Relaxed structures: I4/mmm In(110) on P3221 SiO2(01-11)

3 cells of In(110) on 1 of SiO2(01-11), with [001] along [2-1-10]; the film is strained by +3.2% and −2.5% in the plane and −0.7% along its normal. The learned potential PET-MAD placed the film on the substrate, for up to three pairs of terminations. DFT then relaxed up to 6 Å on each side of the interface, with the rest of the substrate held and the rest of the film rigid, and the same atoms of each slab alone.

The strained slab of I4/mmm In(110) alone (In15), relaxed in r2SCAN+rVV10:
15
Lattice="4.874 0 0 2.437 6.8404 0 0 0 22.4" pbc="T T F"
In 2.702 2.137 6.559
In 5.139 4.417 6.559
In 2.702 6.697 6.559
In 5.139 2.137 8.858
In 2.702 4.417 8.858
In 5.139 6.697 8.858
In 2.704 2.136 11.2
In 5.141 4.416 11.2
In 2.704 6.696 11.2
In 5.14 2.13 13.507
In 2.703 4.41 13.507
In 5.14 6.69 13.507
In 2.703 2.133 15.843
In 5.14 4.413 15.843
In 2.703 6.693 15.843
